Relaxed surfaces of SbK3Se3 (P213)

Miller indices refer to the conventional cell with roughly a = 9.7 Å. A slab's termination, or an adsorbate's site, needn't be the most stable one. Unless it was free, the lattice is the bulk crystal's, which may come from another functional.

A (100) slab (24 K, 8 Sb and 24 Se atoms), relaxed in r2SCAN+rVV10:
56
Lattice="9.7107 0 0 0 9.7107 0 0 0 34.433" pbc="T T F"
Se 2.5 6.228 7.73
K 3.846 9.229 7.87
K 5.602 5.364 8.094
Se 5.009 2.364 8.96
K 1.686 3.336 9.333
Sb 7.488 2.079 9.623
Se 8.285 4.515 9.79
Se 1.387 9.403 9.916
Sb 2.282 6.986 10.134
Se 4.795 7.364 10.691
K 8.14 7.989 10.782
K 4.169 0.667 11.672
K 5.473 4.296 11.711
Se 7.297 1.418 12.105
Se 2.462 3.493 12.661
K 0.634 0.634 12.96
K 9.012 4.187 13.003
Se 9.448 7.312 13.792
K 3.169 6.606 13.976
Sb 6.988 7.61 14.514
Se 6.24 5.156 14.748
Se 3.453 0.278 14.812
Sb 2.724 2.735 15.108
K 6.543 1.704 15.513
Se 0.263 2.449 15.809
K 0.683 9.032 16.545
K 9.09 5.472 16.596
Se 7.266 8.317 16.972
Se 2.411 6.249 17.461
K 4.235 9.094 17.837
K 5.539 5.534 17.888
Se 5.118 2.406 18.624
K 1.688 3.151 18.92
Sb 7.579 2.12 19.325
Se 8.309 4.577 19.621
Se 1.385 9.41 19.685
Sb 2.133 6.956 19.919
K 8.024 7.96 20.457
Se 4.592 7.254 20.641
K 4.157 0.669 21.43
K 5.489 4.221 21.473
Se 7.317 1.362 21.772
Se 2.441 3.437 22.328
K 0.617 0.559 22.722
K 9.025 4.188 22.761
K 3.285 6.577 23.651
Se 9.65 7.202 23.742
Sb 7.137 7.58 24.299
Se 6.242 5.163 24.517
Se 3.43 0.341 24.643
Sb 2.632 2.776 24.81
K 6.542 1.52 25.1
Se 0.154 2.491 25.473
K 0.747 9.202 26.339
K 8.701 5.337 26.563
Se 7.355 8.338 26.703

A (110) slab (24 K, 8 Sb and 24 Se atoms), relaxed in r2SCAN+rVV10:
56
Lattice="9.7107 0 0 0 13.733 0 0 0 28.933" pbc="T T F"
Se 6.074 2.259 7.857
K 3.038 3.194 8.523
Se 9.572 4.002 8.628
Se 4.983 10.856 8.682
Sb 7.455 10.272 8.886
K 8.912 0.906 8.976
K 4.469 7.689 9.225
Sb 7.106 3.982 9.382
K 1.825 11.357 9.679
K 0.522 6.736 10.113
K 5.519 0.024 10.176
Se 7.374 8.107 10.271
Se 2.3 0.727 10.525
Se 8.327 11.913 10.696
Se 3.447 5.267 11.131
Se 7.271 2.596 11.603
K 0.646 3.356 11.798
Se 2.486 9.001 11.776
K 5.491 10.309 11.902
K 4.26 2.54 12.745
K 6.585 5.777 12.717
K 9.091 9.406 12.727
Sb 2.11 13.29 12.819
Sb 2.743 6.803 13.082
Se 0.293 6.143 13.463
Se 4.579 12.973 13.457
K 8.022 0.069 13.725
Se 1.441 1.517 14.32
Se 6.296 8.783 14.613
K 3.166 10.231 15.208
Se 5.148 4.157 15.47
Se 9.435 11.059 15.476
Sb 7.598 3.497 15.851
Sb 6.965 10.742 16.114
K 4.235 0.894 16.206
K 1.729 4.523 16.216
K 9.116 7.759 16.188
K 0.636 13.723 17.031
K 5.501 6.943 17.135
Se 7.342 1.299 17.157
Se 2.416 7.704 17.33
Se 8.303 5.033 17.802
Se 3.471 12.119 18.237
Se 7.156 9.573 18.408
Se 2.519 2.192 18.662
K 5.377 3.563 18.82
K 0.664 10.276 18.757
K 6.681 12.675 19.254
Sb 2.251 6.318 19.551
K 9.324 2.611 19.708
Sb 2.6 0.028 20.047
K 4.056 9.394 19.957
Se 4.716 6.298 20.305
Se 0.127 13.177 20.251
K 7.893 7.106 20.41
Se 1.219 8.041 21.076

A (201) slab (36 K, 12 Sb and 36 Se atoms), relaxed in r2SCAN+rVV10 with the first 42 atoms held:
84
Lattice="9.7107 0 0 0 21.7138 0 0 0 30.5495" pbc="T T F"
Se 6.25 12.197 12.123
K 3.158 13.787 12.124
Se 9.437 14.593 12.188
K 4.237 5.684 12.294
Se 7.303 18.741 12.396
K 0.619 17.648 12.848
Sb 6.982 14.518 12.969
Sb 2.126 2.853 13.238
K 5.474 21.437 13.359
Se 2.447 20.344 13.811
K 9.092 11.687 13.912
Se 4.581 2.778 14.018
K 8.013 3.584 14.083
Se 1.395 5.174 14.084
Se 5.13 8.044 14.342
Se 3.461 16.522 14.329
K 9.025 20.793 14.496
Sb 7.584 7.465 14.87
K 1.698 8.579 14.948
K 5.541 11.164 15.109
Se 2.408 11.982 15.058
K 0.686 14.893 15.44
Se 7.263 14.075 15.491
K 6.553 17.477 15.601
Sb 2.729 18.591 15.679
K 4.169 5.263 16.054
Se 8.316 9.535 16.22
Se 0.274 18.012 16.207
K 3.158 0.759 16.467
Se 9.437 1.565 16.531
Se 6.25 20.882 16.466
K 4.237 14.37 16.637
Se 7.303 5.713 16.739
K 0.619 4.619 17.19
Sb 6.982 1.49 17.311
Sb 2.126 11.538 17.581
K 5.474 8.409 17.702
Se 2.447 7.315 18.153
K 9.092 20.372 18.255
Se 4.581 11.463 18.361
K 8.013 12.269 18.426
Se 1.395 13.86 18.427
Se 6.131 4.077 7.787
Se 9.608 5.996 7.992
K 3.152 5.327 8.147
K 0.979 9.034 8.307
Sb 7.159 6.151 8.781
K 8.961 3.099 9.281
Se 2.308 11.796 9.541
Se 3.459 8.001 10.094
K 8.873 12.273 10.144
Se 4.919 20.993 10.14
Sb 7.392 20.443 10.462
K 5.545 2.514 10.615
Se 2.338 3.316 10.712
K 1.802 0.098 10.928
K 0.66 6.298 11.163
Se 7.304 5.389 11.281
K 6.445 8.785 11.357
Sb 2.543 10.06 11.369
Se 8.308 0.822 11.689
Se 0.044 9.409 11.676
K 4.337 18.24 11.713
K 9.192 7.817 18.837
Se 3.452 3.521 18.861
Se 4.899 16.647 18.874
Sb 7.399 15.997 19.181
K 1.59 17.271 19.192
Se 2.448 20.667 19.269
K 5.515 19.758 19.386
K 6.657 4.245 19.622
Se 7.194 1.027 19.837
K 0.689 1.829 19.934
Sb 2.537 5.613 20.087
Se 0.064 5.064 20.41
K 4.017 13.784 20.405
Se 8.314 18.056 20.455
Se 7.163 14.261 21.008
K 4.106 1.243 21.268
Sb 2.304 19.906 21.769
K 5.835 17.023 22.242
K 8.007 20.73 22.402
Se 4.752 20.06 22.557
Se 1.275 0.266 22.763

A (111) slab (24 K, 8 Sb and 24 Se atoms), relaxed in r2SCAN+rVV10 with the first 21 atoms held:
56
Lattice="13.733 0 0 6.8665 11.8931 0 0 0 25.4904" pbc="T T F"
K 12.858 3.459 10.675
K 18.041 9.406 10.675
K 10.3 10.921 10.675
Se 11.092 0.665 11.459
Se 1.897 1.954 11.459
Se 7.611 9.273 11.459
K 16.134 5.35 12.013
K 10.3 7.139 12.013
K 14.766 11.297 12.013
K 6.866 3.964 12.104
K 4.403 1.422 13.44
K 10.3 3.102 13.44
Se 12.941 5.249 13.386
K 5.896 7.369 13.44
Se 16.45 8.582 13.386
Se 11.809 9.955 13.386
K 0 0 13.699
Se 7.583 1.776 14.602
Se 4.613 4.438 14.602
Se 8.403 5.679 14.602
K 13.733 7.929 15.024
Se 2.934 0.696 7.803
Se 11.663 2.193 7.803
K 11.529 5.446 7.848
K 16.985 7.261 7.848
Se 6.002 9.004 7.803
K 12.685 11.079 7.848
K 6.866 3.964 8.54
K 0 0 9.057
Se 14.513 5.761 9.169
Se 11.466 8.338 9.169
Se 15.221 9.688 9.169
Sb 9.853 1.801 9.473
Sb 3.5 2.46 9.473
Sb 7.247 7.632 9.473
Sb 13.733 7.929 10.28
Se 5.757 1.467 10.395
Se 9.584 4.252 10.395
Se 5.259 6.174 10.395
Sb 14.135 3.694 15.002
Sb 9.865 9.698 15.002
Sb 17.199 10.394 15.002
Sb 6.866 3.964 15.73
Se 2.721 0.204 15.987
Se 12.196 2.255 15.987
Se 5.683 9.434 15.987
K 11.336 5.443 16.35
K 17.085 7.096 16.35
K 12.779 11.248 16.35
Se 14.531 5.217 17.04
Se 10.986 8.594 17.04
Se 15.683 9.975 17.04
K 9.477 1.203 17.095
K 3.17 3.084 17.095
K 7.952 7.605 17.095
K 0 0 17.592

A (301) slab (48 K, 16 Sb and 48 Se atoms), relaxed in r2SCAN+rVV10 with the first 62 atoms held:
112
Lattice="9.7107 0 0 0 30.7079 0 0 0 31.3258" pbc="T T F"
K 4.237 6.895 12.216
K 9.025 22.163 12.258
Se 8.316 2.049 12.487
Se 3.461 17.911 12.697
K 4.169 28.505 12.926
K 9.092 13.066 12.969
Se 7.303 29.047 13.541
Sb 2.126 4.225 13.55
Sb 2.729 20.151 13.741
K 6.553 19.037 13.822
Se 5.13 9.52 13.909
Se 9.437 24.912 13.922
K 0.686 16.456 14.028
K 3.158 24.105 13.972
K 5.474 1.144 14.113
Se 1.395 6.643 14.059
Se 2.408 13.52 14.061
K 0.619 28.028 14.142
K 5.541 12.717 14.228
Se 7.263 15.653 14.194
Se 6.25 22.53 14.196
Se 4.581 4.261 14.333
K 8.013 5.068 14.283
Se 0.274 19.652 14.346
K 1.698 10.136 14.433
Sb 7.584 9.022 14.514
Se 2.447 0.125 14.714
Sb 6.982 24.948 14.705
K 9.025 0.668 15.329
K 4.237 16.107 15.286
Se 8.316 11.262 15.558
Se 3.461 27.123 15.768
K 4.169 7.009 15.997
K 9.092 22.278 16.039
Se 7.303 7.552 16.612
Sb 2.126 13.437 16.621
Sb 2.729 29.363 16.812
K 6.553 28.249 16.892
K 3.158 2.609 17.042
Se 9.437 3.416 16.992
Se 5.13 18.733 16.98
Se 1.395 15.855 17.13
Se 2.408 22.732 17.132
K 0.686 25.668 17.098
K 0.619 6.533 17.213
K 5.474 10.357 17.184
Se 6.25 1.034 17.266
K 5.541 21.929 17.298
Se 7.263 24.865 17.265
Se 4.581 13.473 17.404
K 8.013 14.28 17.354
Se 0.274 28.865 17.417
K 1.698 19.348 17.504
Sb 7.584 18.234 17.585
Sb 6.982 3.452 17.775
Se 2.447 9.338 17.785
K 9.025 9.88 18.4
K 4.237 25.319 18.357
Se 8.316 20.474 18.628
Se 3.461 5.628 18.839
K 9.092 0.782 19.11
K 4.169 16.222 19.068
K 0.949 9.623 7.795
Se 9.604 6.561 7.927
Se 6.133 4.637 8.016
K 3.148 5.924 8.158
Se 2.331 12.512 8.604
Sb 7.156 6.844 8.675
K 8.942 13.2 9.176
K 8.947 3.911 9.677
Se 3.447 8.844 9.703
Sb 2.539 11.064 10.664
K 6.429 9.852 10.83
K 1.125 18.791 10.8
Se 9.53 15.788 10.915
Se 4.956 0.288 10.998
K 5.549 3.543 11.049
Se 2.339 4.327 10.984
K 0.657 7.345 11.013
K 3.185 14.752 10.991
Se 0.032 10.501 11.064
Se 6.276 13.417 11.06
Se 7.301 6.484 11.264
Sb 7.431 30.532 11.45
Sb 7.051 15.793 11.636
K 1.793 1.195 11.672
Se 2.414 21.654 11.706
Se 7.27 16.731 19.619
K 6.649 6.482 19.654
Sb 2.196 22.592 19.69
Sb 2.575 7.853 19.876
Se 2.445 1.193 20.062
K 5.513 0.332 20.313
Se 7.194 3.35 20.342
K 0.693 4.134 20.277
Se 0.101 7.389 20.328
K 8.04 23.633 20.335
Se 1.42 24.968 20.266
Se 4.887 27.884 20.262
Se 4.674 22.597 20.411
K 5.981 19.594 20.526
K 1.574 28.532 20.496
Sb 7.394 27.321 20.662
K 4.091 3.766 21.649
Se 8.303 29.541 21.623
K 4.087 25.185 22.15
Sb 2.301 0.833 22.651
Se 7.186 25.873 22.722
K 8.003 1.753 23.168
Se 1.278 3.04 23.31
Se 4.749 1.116 23.399
K 5.805 28.762 23.531

A (210) slab (36 K, 12 Sb and 36 Se atoms), relaxed in r2SCAN+rVV10 with the first 38 atoms held:
84
Lattice="9.7107 0 0 0 21.7138 0 0 0 30.1906" pbc="T T F"
K 5.474 6.791 12.094
Se 2.408 11.235 12.123
Sb 2.729 3.122 12.243
Se 0.274 2.342 12.318
K 9.025 5.594 12.617
K 4.169 18.291 13.231
Se 5.13 21.543 13.53
Sb 7.584 20.763 13.605
Se 7.263 12.65 13.725
K 0.619 17.094 13.754
Sb 2.126 9.367 13.875
Se 7.303 18.24 14.049
Se 6.25 4.483 14.246
K 0.686 13.335 14.175
Se 3.461 15.305 14.264
K 1.698 21.608 14.336
Se 4.581 8.839 14.454
K 4.237 12.198 14.819
K 8.013 9.445 14.989
K 3.158 5.755 15.201
K 9.092 3.001 15.372
Se 9.437 6.361 15.737
Se 1.395 10.717 15.945
K 6.553 15.306 15.854
Se 8.316 21.609 15.927
K 5.541 1.865 16.016
Se 2.447 18.673 16.142
Sb 6.982 5.833 16.316
K 5.474 19.819 16.437
Se 2.408 2.55 16.466
Sb 2.729 16.151 16.585
Se 0.274 15.37 16.66
K 9.025 18.622 16.96
K 4.169 9.606 17.573
Sb 7.584 12.077 17.948
Se 5.13 12.858 17.873
Se 7.263 3.964 18.068
K 0.619 8.409 18.097
Se 2.392 20.029 7.885
K 4.411 5.109 8.786
Sb 7.471 7.605 9.19
Se 5.013 8.251 9.201
K 0.597 3.969 9.435
Sb 2.256 18.126 9.5
Se 7.365 5.079 9.83
K 0.793 0.116 9.885
Se 3.424 2.25 9.936
Se 6.187 13.306 9.979
Se 4.706 17.644 10.154
K 1.878 8.553 10.335
K 4.373 20.82 10.31
K 9.038 11.876 10.747
K 8.055 17.793 10.694
K 3.308 14.727 10.828
Se 8.359 8.613 11.395
Se 9.517 14.974 11.411
Se 2.445 5.617 11.621
K 5.579 10.605 11.556
Se 1.378 19.381 11.669
K 6.435 2.42 11.788
Sb 7.02 14.561 11.991
Sb 2.165 0.638 18.199
K 1.579 12.78 18.403
Se 6.234 17.532 18.522
K 0.724 4.594 18.635
Se 7.3 9.583 18.57
Se 4.662 0.226 18.78
Se 3.503 6.587 18.795
K 8.163 0.473 19.362
K 4.183 3.323 19.443
K 3.199 19.12 19.496
K 6.733 6.647 19.856
K 9.229 16.093 19.881
Se 9.562 19.269 20.037
Se 1.332 1.894 20.212
Se 8.279 12.95 20.255
K 5.649 15.084 20.306
Se 2.509 10.121 20.361
Sb 7.111 18.788 20.69
K 5.452 11.231 20.756
Se 0.158 6.949 20.989
Sb 2.615 7.594 21.001
K 9.266 10.091 21.405
Se 7.248 16.885 22.305

A (211) slab (36 K, 12 Sb and 36 Se atoms), relaxed in r2SCAN+rVV10 with the first 39 atoms held:
84
Lattice="13.733 0 0 0 16.8194 0 0 0 29.2621" pbc="T T F"
Se 9.556 0.427 12.424
Se 11.092 13.567 12.364
K 12.763 8.014 12.501
K 7.899 12.193 12.465
Se 11.48 4.863 12.62
K 12.858 16.462 12.556
Sb 7.293 4.031 12.815
Se 1.897 14.782 12.793
Se 9.583 9.176 12.855
Se 1.537 6.033 13.033
Se 5.358 2.354 13.105
Se 4.942 10.47 13.313
Sb 0 4.031 13.553
K 6.866 16.462 14.071
K 6.866 8.014 14.181
K 0 12.193 14.254
K 2.401 0.98 14.447
K 4.308 5.249 14.538
K 4.403 13.62 14.483
Sb 3.007 9.637 14.797
K 10.3 2.666 15.043
K 10.3 6.678 15.043
Sb 10.3 10.333 15.043
K 10.3 15.204 15.043
Se 7.611 4.863 15.233
Se 12.553 9.176 15.517
Se 12.941 0.427 15.709
Se 7.583 13.567 15.697
Se 4.226 7.96 16.328
K 1.033 6.587 16.429
Se 2.689 11.64 16.388
K 5.896 2.407 16.465
K 5.992 10.856 16.521
Se 4.613 16.076 16.584
Se 2.717 3.569 16.82
Se 8.763 9.176 16.758
Sb 0.426 15.244 16.779
Se 8.403 0.427 16.998
Se 12.224 13.567 17.069
Se 13.239 11.299 7.776
Sb 0.423 9.354 8.974
Se 3.013 15.114 8.959
Se 12.02 7.891 9.37
Se 11.77 16.176 9.379
K 0.165 13.765 9.848
K 13.692 5.359 10.119
K 11.294 10.928 10.356
K 6.846 0.451 10.478
K 11.309 2.269 10.543
K 9.334 6.753 10.758
K 3.47 12.409 10.803
Sb 9.926 15.242 10.781
K 3.515 3.879 11.108
Sb 3.568 15.962 11.211
K 3.326 8.286 11.44
Se 0.857 10.419 11.352
Se 6.07 5.992 11.642
Se 0.69 2.456 11.658
Se 5.76 14.575 11.706
Se 11.926 4.926 17.224
Sb 6.88 15.278 17.501
K 0.019 10.831 17.982
K 6.918 6.355 18.101
K 9.607 12.081 18.138
K 0.016 2.46 18.248
K 11.18 16.612 18.528
Sb 9.901 4.053 18.561
K 11.21 8.059 18.553
K 3.108 13.836 18.726
Sb 3.369 4.778 19.054
K 3.476 1.194 19.198
K 3.29 9.12 19.24
Se 0.732 16.089 19.181
Se 5.652 3.647 19.435
Se 0.471 7.938 19.65
Se 9.416 5.997 20.165
Se 10.959 2.468 20.269
Se 11.538 10.798 20.436
K 13.077 13.576 20.628
Se 1.895 3.588 20.694
Se 1.78 11.544 20.723
K 12.756 5.209 20.764
Sb 13.712 9.787 21.374
K 8.036 3.456 21.533
